Relaxed surfaces of CuTcO4 (C2/m)

Miller indices refer to the conventional cell with roughly a = 10.3 Å, b = 9.3 Å, c = 7.1 Å, beta = 106.9°. A slab's termination, or an adsorbate's site, needn't be the most stable one. Unless it was free, the lattice is the bulk crystal's, which may come from another functional.

A (110) slab (8 Cu, 32 O and 8 Tc atoms), relaxed in r2SCAN:
48
Lattice="6.8349 0 0 1.4297 6.8517 0 0 0 26.5465" pbc="T T F"
O 0.475 1.686 7.266
O 6.575 6.55 7.446
O 3.367 2.162 7.523
O 5.45 3.948 7.588
Cu 5.345 1.732 7.738
O 1.525 4.398 7.665
Cu 3.472 4.453 8.035
Tc 6.782 4.981 8.124
Tc 1.923 1.382 8.17
O 3.608 6.522 8.2
O 5.543 1.309 9.69
O 1.685 2.009 9.759
O 6.715 5.013 9.851
O 3.761 4.325 9.982
Tc 5.373 1.377 11.403
O 3.201 6.658 11.487
Tc 3.438 4.951 11.555
Cu 1.832 1.843 11.806
O 3.817 2.049 11.775
Cu 6.801 4.611 11.866
O 6.691 2.377 12.036
O 1.935 4.223 12.098
O 6.881 6.65 12.082
O 4.853 4.66 12.572
O 1.982 1.811 13.974
O 4.9 2.248 14.448
O 6.979 4.094 14.51
O 8.219 6.672 14.464
Cu 6.869 1.859 14.681
Cu 5.003 4.628 14.74
O 3.018 4.422 14.772
Tc 3.397 1.52 14.992
Tc 1.462 5.093 15.143
O 5.063 6.664 15.06
O 3.074 2.146 16.564
O 6.955 1.458 16.695
O 5.15 4.462 16.788
O 1.292 5.162 16.857
O 4.657 6.8 18.347
Tc 6.888 1.49 18.422
Tc 4.912 5.088 18.377
Cu 3.363 2.018 18.511
Cu 1.49 4.738 18.809
O 5.31 2.072 18.882
O 1.385 2.523 18.958
O 3.468 4.308 19.024
O 1.69 6.772 19.101
O 6.36 4.784 19.281

A (010) slab (12 Cu, 48 O and 12 Tc atoms), relaxed in r2SCAN:
72
Lattice="6.8349 0 0 2.8595 9.9556 0 0 0 30.3979" pbc="T T F"
O 3.371 4.911 7.229
O 6.324 5.045 7.229
Cu 1.43 4.978 7.76
Tc 4.847 4.978 8.157
O 1.254 3.531 9.068
O 4.919 3.548 9.129
O 4.776 6.407 9.129
O 8.441 6.424 9.068
O 2.959 1.82 10.469
Tc 1.418 2.621 10.524
Tc 8.276 7.334 10.524
O 6.735 8.136 10.469
O 6.898 1.506 10.616
Cu 4.916 2.143 10.606
Cu 4.778 7.812 10.606
O 2.796 8.45 10.616
O 4.846 0.413 11.89
O 1.371 3.613 11.932
O 5.204 3.601 11.925
O 8.323 6.342 11.932
O 4.491 6.355 11.925
O 4.848 9.543 11.89
Cu 0 0 12.197
Tc 3.417 0 12.83
Tc 4.847 4.978 12.897
Cu 1.43 4.978 13.443
O 7.03 1.323 13.764
O 3.073 1.382 13.804
O 3.401 4.587 13.81
O 6.293 5.368 13.81
O 2.665 8.632 13.764
O 6.621 8.573 13.804
Tc 6.862 2.256 15.199
Cu 3.294 2.863 15.199
O 5.282 2.977 15.199
O 1.286 3.5 15.199
O 8.408 6.456 15.199
O 4.413 6.978 15.199
Cu 6.4 7.092 15.199
Tc 2.833 7.7 15.199
O 7.03 1.323 16.634
O 3.073 1.382 16.593
O 3.401 4.587 16.588
O 6.293 5.368 16.588
O 2.665 8.632 16.634
O 6.621 8.573 16.593
Cu 1.43 4.978 16.955
Tc 4.847 4.978 17.501
Tc 3.417 0 17.568
Cu 0 0 18.201
O 4.846 0.413 18.508
O 1.371 3.613 18.466
O 5.204 3.601 18.473
O 8.323 6.342 18.466
O 4.491 6.355 18.473
O 4.848 9.543 18.508
O 6.898 1.506 19.782
Cu 4.916 2.143 19.792
Cu 4.778 7.812 19.792
O 2.796 8.45 19.782
O 2.959 1.82 19.928
Tc 1.418 2.621 19.874
Tc 8.276 7.334 19.874
O 6.735 8.136 19.928
O 1.254 3.531 21.329
O 4.919 3.548 21.269
O 4.776 6.407 21.269
O 8.441 6.424 21.329
Tc 4.847 4.978 22.241
Cu 1.43 4.978 22.638
O 3.371 4.911 23.169
O 6.324 5.045 23.169

A (11-1) slab (12 Cu, 48 O and 12 Tc atoms), relaxed in r2SCAN with the first 40 atoms held:
72
Lattice="6.9993 0 0 -0.7311 8.6964 0 0 0 32.7332" pbc="T T F"
O 1.149 2.477 12.52
O 1.373 5.568 12.483
O 1.33 8.544 12.546
Cu 4.252 0.163 12.753
O 6.295 0.327 12.886
Cu 3.617 5.562 12.919
Tc 0.869 0.936 13.24
O 5.634 5.553 13.2
Tc 0.232 5.549 13.841
O 3.264 7.15 14.153
O 3.787 1.304 14.303
O 3.642 4.099 14.336
O 0.564 4.162 14.804
O 0.42 6.958 14.836
O 0.943 1.111 14.986
Tc 3.975 2.712 15.298
O 5.572 2.708 15.939
Tc 3.338 7.326 15.899
Cu 0.59 2.699 16.22
O 4.911 7.935 16.253
Cu -0.045 8.099 16.386
O 3.058 5.785 16.619
O 2.146 8.414 16.593
O 2.834 2.694 16.656
O 0.708 1.002 17.747
O 0.665 3.979 17.809
O -0.247 6.607 17.783
Cu 2.856 4.293 18.016
O 4.899 4.458 18.149
Cu 2.952 0.997 18.183
O 4.969 0.988 18.463
Tc 6.473 5.066 18.504
Tc 6.566 0.984 19.105
O 2.599 2.585 19.416
O 2.391 5.435 19.567
O 2.246 8.23 19.599
O 6.754 2.392 20.099
O 6.168 8.293 20.067
O 6.546 5.242 20.25
Tc 2.579 6.843 20.561
O 3.219 1.389 7.507
O 0.324 1.431 7.631
Cu 5.37 1.508 8.03
Tc 1.824 1.341 8.517
O 4.767 3.09 8.934
O 4.304 5.904 9.001
O 4.691 8.632 9.127
O 1.18 8.558 9.424
O 1.847 2.695 9.611
Tc 4.703 7.167 10.041
Tc 4.764 3.27 10.653
O 6.284 6.889 10.7
O 6.334 3.873 11.048
Cu 1.179 7.357 10.988
Cu 1.401 3.868 11.148
O 3.504 4.349 11.278
O 3.484 7.291 11.341
O 4.469 1.727 11.37
Tc 2.707 2.902 21.154
O 4.163 6.846 21.249
Cu 6.222 6.846 21.432
O 4.226 3.683 21.477
Cu 6.228 3.468 21.64
O 1.374 3.794 21.777
O 1.385 6.868 21.874
O 2.672 1.377 21.975
Cu 2.037 8.379 22.87
O 6.056 2.046 23.019
O 6.232 8.038 23.031
Tc 5.969 0.525 23.855
O 3.586 8.655 23.925
O 6.554 0.728 25.415

A (111) slab (12 Cu, 48 O and 12 Tc atoms), relaxed in r2SCAN with the first 37 atoms held:
72
Lattice="6.9993 0 0 -2.0612 10.5357 0 0 0 30.3271" pbc="T T F"
O 0.484 8.556 11.793
O 3.789 7.427 12.662
O 3.122 10.386 12.891
Cu 4.348 3.739 13.038
O -0.634 4.02 13.035
Tc 0.963 4.661 13.012
O 2.339 0.541 13.055
O 2.104 3.304 13.05
Tc 0.204 9.34 13.303
O -1.369 9.01 13.925
Cu 3.587 8.884 14.095
O 4.273 2.204 14.381
O 4.374 5.215 14.441
O 1.296 5.68 14.359
O 1.396 8.69 14.418
Cu 2.082 2.01 14.704
O 0.039 1.884 14.874
Tc 5.465 1.555 15.497
O 3.565 7.591 15.75
O 3.33 10.353 15.745
Tc 4.706 6.234 15.787
O -0.696 6.874 15.764
Cu 1.321 7.155 15.762
O 2.547 0.508 15.909
O 1.88 3.468 16.137
O 5.185 2.338 17.007
O 4.518 5.298 17.235
O 1.674 5.988 17.4
O 1.439 8.751 17.395
Cu 3.683 9.187 17.382
O -1.299 9.468 17.38
Tc 0.298 10.108 17.357
Tc 1.6 4.251 17.647
O 0.027 3.922 18.27
Cu 4.984 3.796 18.44
O 2.692 0.591 18.703
O 3.608 7.652 18.726
O 0.263 10.443 7.115
O 5.142 9.236 8.475
Tc -0.209 9.798 8.592
O 0.818 8.433 8.973
Cu 3.486 8.807 9.309
O 1.998 0.49 9.818
O 2.939 7.117 9.976
O 3.048 10.488 10.057
Cu 0.73 7.117 10.455
O -1.305 6.847 10.575
Tc 4.107 6.565 11.192
Cu 1.949 1.581 11.434
Tc 5.356 0.889 11.496
O -0.068 1.62 11.461
O 4.107 2.101 11.536
O 3.951 4.875 11.485
O 1.16 5.574 11.545
O 2.771 3.639 18.801
Cu 1.448 7.458 18.964
O 5.993 0.077 19.05
O -0.561 7.151 19.062
Tc 4.866 6.961 19.765
Cu 2.82 2.021 20.045
O 4.946 2.48 20.026
O 4.626 5.287 20.007
O 0.781 2.046 20.137
Tc 6.23 1.296 20.247
O 1.316 8.477 20.638
O 4.763 7.767 21.297
O 3.234 0.671 21.463
O 6.191 0.569 21.822
Tc 1.171 9.553 21.996
Cu 4.712 9.365 22.338
O -0.349 9.289 22.802
O 2.531 9.248 23

A (11-3) slab (24 Cu, 96 O and 24 Tc atoms), relaxed in r2SCAN with the first 62 atoms held:
144
Lattice="6.9993 0 0 0.5991 20.7035 0 0 0 30.4062" pbc="T T F"
O 5.564 5.95 12.135
O 3.433 19.286 12.163
Cu 0.62 9.982 12.469
Cu 3.551 17.049 12.615
Tc 7.138 6.294 12.75
O 0.42 3.179 12.764
O 2.811 10.147 12.807
O 0.418 7.987 12.913
O 5.568 16.898 12.852
O 3.576 15.069 13.091
Tc 3.909 13.385 13.214
Tc 7.165 16.569 13.402
O 0.498 14.885 13.526
O 3.058 1.263 13.703
O 5.506 13.056 13.764
O 1.264 19.806 13.81
Tc 3.338 2.956 13.867
O 3.056 6.071 13.853
Cu 0.524 12.905 14.002
Cu 3.455 19.972 14.148
O 0.212 5.557 14.343
O 5.498 20.046 14.346
O 2.768 12.679 14.374
O 4.911 3.3 14.481
O 0.642 10.667 14.453
O 3.198 17.789 14.485
Cu 6.954 3.374 14.679
Cu 2.886 10.441 14.826
O 2.146 3.54 15.018
O 7.353 17.275 14.975
Tc 7.072 20.39 14.961
O 6.752 1.379 15.124
O 4.903 10.29 15.063
O 2.911 8.461 15.302
Tc 3.244 6.777 15.425
Tc 6.5 9.961 15.613
O 6.833 8.277 15.737
O 2.992 15.359 15.914
O 4.841 6.448 15.975
O 0.599 13.199 16.02
Tc 3.272 17.052 16.077
O 2.99 20.166 16.063
Cu 6.858 6.297 16.212
Cu 2.79 13.364 16.359
O 2.103 6.071 16.585
O 4.833 13.438 16.557
O 7.146 19.653 16.554
O 6.976 4.06 16.664
O 2.533 11.181 16.695
O 4.845 17.396 16.692
Cu 6.888 17.47 16.89
Cu 2.221 3.834 17.037
O 6.688 10.668 17.186
Tc 6.407 13.782 17.172
O 2.08 17.636 17.229
O 4.238 3.683 17.274
O 6.686 15.475 17.335
O 2.246 1.854 17.512
Tc 2.579 0.17 17.636
Tc 5.835 3.354 17.824
O 6.933 6.591 18.231
O 4.775 20.544 18.186
O 4.181 4.725 7.153
O 4.146 16.592 7.913
O 2.512 9.282 8.073
O 6.615 9.195 8.254
O 4.583 7.159 8.463
Tc 4.708 5.433 8.581
Cu 4.652 9.071 8.645
O 6.345 4.971 8.894
O 1.258 7.004 9.029
Tc 1.143 8.734 8.955
O 4.437 14.278 9.375
Tc 4.482 16.011 9.448
O 4.124 19.164 9.443
O 2.117 12.112 9.469
O 6.27 12.132 9.629
Cu 1.15 5.192 9.713
Cu 4.242 12.361 9.769
O 3.674 4.872 9.922
O 6.06 16.536 9.962
O 1.454 3.246 10.112
O 4.102 10.307 10.069
O 0.823 14.389 10.341
Tc 0.749 12.656 10.357
O 5.733 2.64 10.548
Cu 3.74 2.895 10.544
O 1.191 9.421 10.556
Cu 1.031 16.246 10.637
O 3.216 16.536 10.586
O 3.58 0.951 10.67
Tc 4.48 19.957 10.883
Tc 0.324 2.436 11.183
O 0.714 0.748 11.271
O 6.138 19.641 11.293
O 3.678 7.844 11.448
O 1.372 5.715 11.644
Tc 4.002 9.53 11.667
O 3.716 12.638 11.676
Cu 3.54 5.877 11.915
Cu 1.006 19.587 11.879
O 0.754 12.079 12.027
O 1.236 17.401 12.217
O 3.271 3.738 12.304
O 5.56 9.8 12.346
O 6.163 1.664 17.906
O 2.196 8.759 18.225
Tc 2.541 10.459 18.316
O 2.19 13.897 18.26
Cu 2.246 6.797 18.484
Cu 6.785 20.43 18.497
O 6.344 12.954 18.748
O 4.196 7.03 18.934
O 6.867 18.296 18.913
O 2.118 20.115 18.888
O 2.059 4.825 19.011
O 4.111 10.751 18.995
Cu 6.132 10.815 19.05
Cu 2.27 18.028 19.171
O 1.335 11.132 19.329
O 6.065 4.038 19.383
Tc 5.834 7.248 19.447
O 6.195 8.929 19.672
O 4.137 18.264 19.825
Tc 2.273 14.491 19.896
O 2.191 16.226 19.895
Cu 5.742 14.111 20.179
Tc 5.75 17.744 20.191
O 5.813 16.016 20.304
Cu 2.201 0.439 20.421
O 6.443 0.311 20.453
O 2.13 2.377 20.457
Tc 2.164 4.103 20.625
O 3.796 13.962 20.56
O 0.909 13.926 20.77
O 5.994 6.405 20.941
Cu 5.708 4.431 21.306
O 3.653 4.62 21.329
O 3.78 0.296 21.497
O 0.83 4.554 21.603
O 6.228 18.398 21.664
Tc 5.422 0.832 21.78
O 5.481 2.563 21.879
O 6.001 0.212 23.227

A (11-2) slab (16 Cu, 64 O and 16 Tc atoms), relaxed in r2SCAN with the first 44 atoms held:
96
Lattice="6.9993 0 0 -0.066 14.2683 0 0 0 29.0272" pbc="T T F"
Cu 4.282 10.023 11.904
Tc 4.734 2.48 12.116
O 4.454 0.781 12.217
O 1.608 5.123 12.183
O 6.299 9.91 12.161
O 6.307 2.915 12.67
O 4.308 8.14 12.68
O 1.995 12.932 12.657
Tc 0.897 9.67 12.756
Cu 1.351 3.018 12.854
Cu 4.186 13.148 12.965
Tc 4.64 6.496 13.063
O 1.23 8.026 13.139
O 6.229 13.252 13.149
O 3.542 3.234 13.163
O 1.149 1.116 13.602
O 3.929 11.043 13.636
O 6.237 6.256 13.658
Tc 0.803 13.687 13.703
Cu 1.255 6.144 13.915
O 1.085 10.612 14.2
O 3.499 5.978 14.319
O 1.373 4.003 14.709
O 3.721 13.637 14.827
Cu 3.617 3.837 15.112
Tc 4.003 10.563 15.324
O 5.634 3.725 15.369
O 3.723 8.865 15.425
O 0.877 13.206 15.391
O 3.642 1.955 15.888
O 1.33 6.747 15.865
O 5.576 10.998 15.878
Tc 0.232 3.485 15.964
Cu 0.62 11.101 16.062
Cu 3.521 6.963 16.173
Tc 3.975 0.311 16.271
O 0.564 1.841 16.347
O 5.564 7.066 16.357
O 2.811 11.317 16.371
O 3.264 4.858 16.844
O 0.418 9.199 16.81
O 5.572 0.071 16.866
Tc 0.138 7.501 16.911
Cu 0.524 14.227 17.123
O 4.488 8.816 7.256
O 4.846 11.536 8.396
O 3.231 1.791 8.559
O 0.355 1.769 8.74
Tc 5.106 8.469 8.776
O 6.745 9.064 8.926
O 5.095 6.744 8.977
Cu 5.434 1.717 9.164
O 5.263 14.089 9.388
Tc 1.868 1.369 9.507
O 2.8 4.782 9.564
Cu 4.942 4.993 9.805
Tc 5.322 12.4 9.758
O 1.893 13.927 9.799
O -0.018 4.808 9.885
Cu 1.315 9.069 10.001
O 4.101 9.191 10.015
O 1.535 7.165 10.212
O 6.931 11.937 10.206
O 4.763 3.027 10.422
Tc 1.487 5.448 10.448
Cu 1.81 12.26 10.792
O 1.923 2.23 11.023
O 4.198 12.057 11.103
O 1.966 10.25 11.418
O 4.455 5.533 11.652
O 0.417 4.448 17.375
O 2.84 13.999 17.609
O 0.608 12.192 17.924
O 2.949 7.751 18.005
Cu 2.996 11.99 18.235
Tc 3.385 4.533 18.579
O 0.109 6.954 18.605
O 3.337 2.816 18.816
O 4.874 12.313 18.822
O 0.771 0.79 19.012
Cu 3.557 0.912 19.026
O 4.89 5.173 19.142
Cu 6.93 4.988 19.222
O 2.913 10.323 19.228
Tc 6.484 11.849 19.269
O 2.073 5.199 19.463
Tc 3.004 8.612 19.52
O 6.543 10.16 19.639
Cu 6.437 8.264 19.864
O 5.126 0.917 20.101
O 6.776 3.237 20.051
Tc 6.765 1.512 20.251
O 4.517 8.212 20.287
O 1.641 8.19 20.468
O -0.04 12.713 20.631
O 0.384 1.165 21.771

A (001) slab (8 Cu, 32 O and 8 Tc atoms), relaxed in r2SCAN with the first 23 atoms held:
48
Lattice="6.9993 0 0 -0.6651 6.9676 0 0 0 27.8806" pbc="T T F"
O 5.626 1.248 11.5
O 0.762 3.732 11.604
O 2.692 5.855 11.604
Cu 3.382 0.916 11.782
Cu 5.744 3.514 11.782
O 1.365 0.697 11.959
O 5.77 5.542 11.959
O 3.5 3.181 12.063
Tc 6.768 0.211 12.376
O 3.736 1.024 13.789
O 5.67 3.152 13.789
O 6.579 0.382 14.091
Cu 3.478 3.201 14.163
O 1.435 3.209 14.374
O 3.277 5.234 14.374
Tc -0.138 3.34 15.066
Tc 2.997 6.788 15.066
O -0.418 4.893 15.758
O 1.423 6.919 15.758
O 3.943 2.778 16.041
Cu -0.62 6.926 15.97
O 4.853 0.008 16.343
O 6.787 2.136 16.343
O 2.388 2.377 7.255
O 4.195 4.365 7.255
O 0.015 4.482 7.593
Cu 2.056 4.494 7.631
O 1.874 6.527 7.593
Tc 2.285 1.082 8.378
Tc 5.474 4.591 8.378
O 0.7 1.188 9.071
O 5.218 6.158 9.071
Cu 5.699 1.182 9.46
O 2.544 4.051 9.49
O 3.522 1.202 9.637
O 5.472 3.348 9.637
Tc 2.357 4.22 11.196
Tc 3.825 2.885 17.784
O -0.601 6.909 18.098
Cu 0.241 2.392 18.224
Cu 3.975 6.501 18.224
O 2.235 2.402 18.278
O 4.156 4.515 18.278
O 4.995 1.822 18.518
O 0.186 4.25 18.845
O 2.121 6.379 18.845
Tc 0.464 5.941 19.138
O 0.087 6.284 20.738

A (22-3) slab (24 Cu, 96 O and 24 Tc atoms), relaxed in r2SCAN with the first 64 atoms held:
144
Lattice="6.9993 0 0 -0.7971 22.5804 0 0 0 30.0598" pbc="T T F"
O 6.299 10.159 12.003
O 6.229 13.607 12.506
Tc 0.897 10.006 12.625
O 1.608 5.423 12.704
O 1.083 15.783 12.651
O 3.433 20.697 12.67
O 4.308 8.481 12.768
Tc 4.734 2.797 13.013
Tc 0.803 14.116 12.993
O 1.23 8.433 13.238
O 3.929 11.49 13.301
O 1.307 18.797 13.336
O 4.454 1.131 13.354
Tc 4.64 6.907 13.381
O 6.307 3.307 13.5
Cu 1.351 3.435 13.667
Cu 3.551 18.691 13.759
O 3.542 3.693 13.942
O 1.085 11.144 13.921
O 6.237 6.754 14.003
O 5.568 18.616 14.03
O 3.721 14.227 14.112
O 1.264 21.677 14.091
Cu 1.255 6.68 14.274
Cu 3.455 21.935 14.365
O 5.498 22.064 14.533
O 1.149 1.659 14.678
O 3.499 6.573 14.697
O 0.877 13.88 14.731
Tc 0.166 18.463 14.652
O 3.576 16.938 14.795
Tc 4.003 11.254 15.04
Tc 0.072 22.573 15.02
O 0.498 16.89 15.265
O 3.198 19.947 15.328
O 1.373 4.674 15.363
O 3.723 9.588 15.381
Tc 3.909 15.364 15.408
O 5.576 11.763 15.527
Cu 0.62 11.892 15.694
Cu 3.617 4.567 15.786
O 0.354 19.6 15.948
O 2.811 12.15 15.969
O 5.506 15.211 16.03
O 3.787 0.103 16.139
O 5.634 4.493 16.057
O 1.33 7.554 16.118
Cu 0.524 15.137 16.301
Cu 3.521 7.812 16.392
O 5.564 7.94 16.56
Tc 0.232 4.34 16.679
O 0.418 10.116 16.705
O 2.768 15.03 16.724
O 3.642 2.814 16.822
O 0.146 22.337 16.759
Tc 0.138 8.45 17.047
Tc 3.272 19.711 17.067
O 0.564 2.766 17.292
Tc 3.975 1.241 17.435
O 3.264 5.824 17.355
O 0.642 13.131 17.39
O 2.992 18.045 17.409
O 4.845 20.22 17.554
O 5.572 1.088 18.057
O 4.487 8.358 7.27
O 3.093 15.757 7.547
O 0.201 15.744 7.728
O 4.846 11.198 8.042
Cu 5.237 15.713 8.111
Tc 1.719 15.501 8.549
O 5.228 13.874 8.638
Tc 5.104 8.229 8.823
O -0.26 8.855 8.895
O 1.827 13.871 9.143
O 5.109 6.548 9.259
Tc 5.317 12.261 9.258
O 4.674 17.133 9.276
O 3.287 1.654 9.559
O 0.429 1.658 9.704
O -0.065 11.887 9.762
O 1.76 16.619 9.883
Cu 1.287 9.029 9.984
O 4.09 9.102 9.953
O 4.287 19.843 10.087
Cu 5.557 1.733 10.189
O 2.793 4.733 10.153
Cu 1.785 12.332 10.344
Cu 4.931 4.963 10.36
Tc 1.926 1.347 10.545
O -0.024 4.776 10.482
O 1.503 7.172 10.472
O 4.203 12.112 10.645
O 4.602 22.498 10.78
Tc 1.477 5.503 10.942
Tc 4.682 16.958 10.997
O 1.217 22.267 11.047
O 1.963 10.39 11.216
O 4.763 3.118 11.263
O 4.41 15.286 11.346
Tc 4.651 20.875 11.368
O 6.251 17.474 11.512
Cu 1.314 17.443 11.63
Cu 4.287 10.194 11.678
O 1.955 2.385 11.947
O 3.422 17.846 11.871
O 6.234 20.496 11.962
O 4.456 5.761 12.114
O 2.035 13.237 12.098
Cu 4.204 13.48 12.319
Cu 1.164 20.777 12.33
Cu 2.976 13.014 17.734
Cu -0.097 20.357 17.692
O 0.422 5.495 17.938
O 2.047 20.581 17.907
O 2.943 8.842 18.109
O 0.599 16.132 18.083
Cu 3.502 16.274 18.054
O 4.858 13.476 18.171
Cu 0.637 1.046 18.288
O 2.791 0.959 18.729
Tc 6.446 13.02 18.719
O 0.098 8.131 18.793
O -0.147 18.76 18.842
O 2.94 11.541 19.002
Tc 3.354 5.742 19.122
O 4.985 16.613 19.144
Tc -0.323 17.079 19.226
O 6.422 11.393 19.302
Tc 2.991 9.881 19.509
O 3.252 4.079 19.602
O 4.877 6.405 19.619
Cu -0.108 6.199 19.697
O 2.045 6.541 19.895
Cu 6.405 9.568 19.888
Cu 3.429 2.222 20.029
O -0.093 14.023 19.986
O 0.639 1.837 20.114
O 4.487 9.553 20.342
O 1.603 9.612 20.479
O 6.763 4.494 20.686
O 0.267 16.846 20.778
O 4.994 2.276 21.096
Tc 6.651 2.827 21.169
O 0.22 2.676 22.741
